Relaxed structures: I4/mmm In(101) on P6/mmm SrAg5(0001)

3 cells of In(101) on 1 of SrAg5(0001), with [13-1] along [11-20]; the film is strained by −0.5% and −1.2% in the plane and +1.6% along its normal. The learned potential PET-MAD placed the film on the substrate, for up to three pairs of terminations. DFT then relaxed up to 6 Å on each side of the interface, with the rest of the substrate held and the rest of the film rigid, and the same atoms of each slab alone.

The interface (Ag15In15Sr3), relaxed in r2SCAN+rVV10:
33
Lattice="5.6969 0 0 -2.8484 4.9336 0 0 0 38.4" pbc="T T F"
Ag 2.848 1.652 6.982
Ag -0.002 3.29 6.979
Sr 0.002 0.004 7.217
Ag 1.424 2.467 9.29
Ag 4.272 2.467 9.29
Ag -0.003 4.931 9.29
Sr 0 0 11.573
Ag 2.848 1.645 11.573
Ag 0 3.289 11.573
Ag 1.419 2.461 13.84
Ag 4.267 2.458 13.85
Ag -0.008 4.927 13.849
Ag 2.827 1.637 16.112
Ag -0.001 3.27 16.112
Sr 2.837 4.921 16.127
Ag 1.367 2.376 18.392
Ag 4.218 2.511 18.396
Ag 0.059 4.913 18.397
In 2.819 4.893 19.846
In 2.805 1.625 20.825
In -0.008 3.248 20.825
In 4.757 1.578 23.354
In 1.919 3.322 23.407
In -1.005 4.907 23.359
In 3.879 0.188 26.134
In 1.03 1.833 26.134
In -1.818 3.477 26.134
In 0.094 0.162 28.814
In 2.942 1.806 28.814
In 0.094 3.451 28.814
In 2.005 0.154 31.545
In -0.843 1.799 31.545
In 2.005 3.443 31.545

The strained slab of I4/mmm In(101) alone (In15), relaxed in r2SCAN+rVV10:
15
Lattice="5.6969 0 0 -2.8484 4.9336 0 0 0 24" pbc="T T F"
In 2.758 1.642 6.387
In -0.091 3.286 6.387
In 2.758 4.931 6.387
In 4.615 1.555 9.209
In 1.767 3.2 9.209
In -1.082 4.844 9.209
In 0.869 1.629 11.98
In 3.718 3.273 11.98
In 0.869 4.918 11.98
In 2.781 1.602 14.66
In -0.067 3.247 14.66
In 2.781 4.891 14.66
In 4.692 1.595 17.391
In 1.844 3.24 17.391
In -1.005 4.884 17.391

The interface (Ag15In15Sr3), relaxed in r2SCAN+rVV10:
33
Lattice="5.6969 0 0 -2.8484 4.9336 0 0 0 38.4" pbc="T T F"
Ag 2.843 0.004 6.985
Ag 1.418 2.469 6.984
Ag 4.268 2.471 6.983
Sr 0.004 0.002 9.119
Ag 2.849 1.65 9.239
Ag 0.004 3.293 9.239
Ag 2.848 0 11.498
Ag -1.424 2.467 11.498
Ag 1.424 2.467 11.498
Sr 2.843 4.933 13.609
Ag 2.828 1.651 13.788
Ag 0.007 3.28 13.788
Ag 1.404 2.454 16.07
Ag 4.255 2.459 16.058
Ag -0.018 4.925 16.058
Sr 2.82 4.916 17.798
Ag 2.823 1.629 18.43
Ag -0.029 3.277 18.43
In 4.697 1.629 20.703
In 1.838 3.233 20.7
In -0.979 4.907 20.704
In 3.775 0.117 23.415
In 0.939 1.759 23.416
In -1.899 3.391 23.417
In 0.034 0.172 26.195
In 2.883 1.817 26.195
In 0.034 3.461 26.195
In 1.946 0.146 28.874
In -0.902 1.79 28.874
In 1.946 3.435 28.874
In 3.857 0.138 31.605
In 1.009 1.783 31.605
In -1.84 3.427 31.605
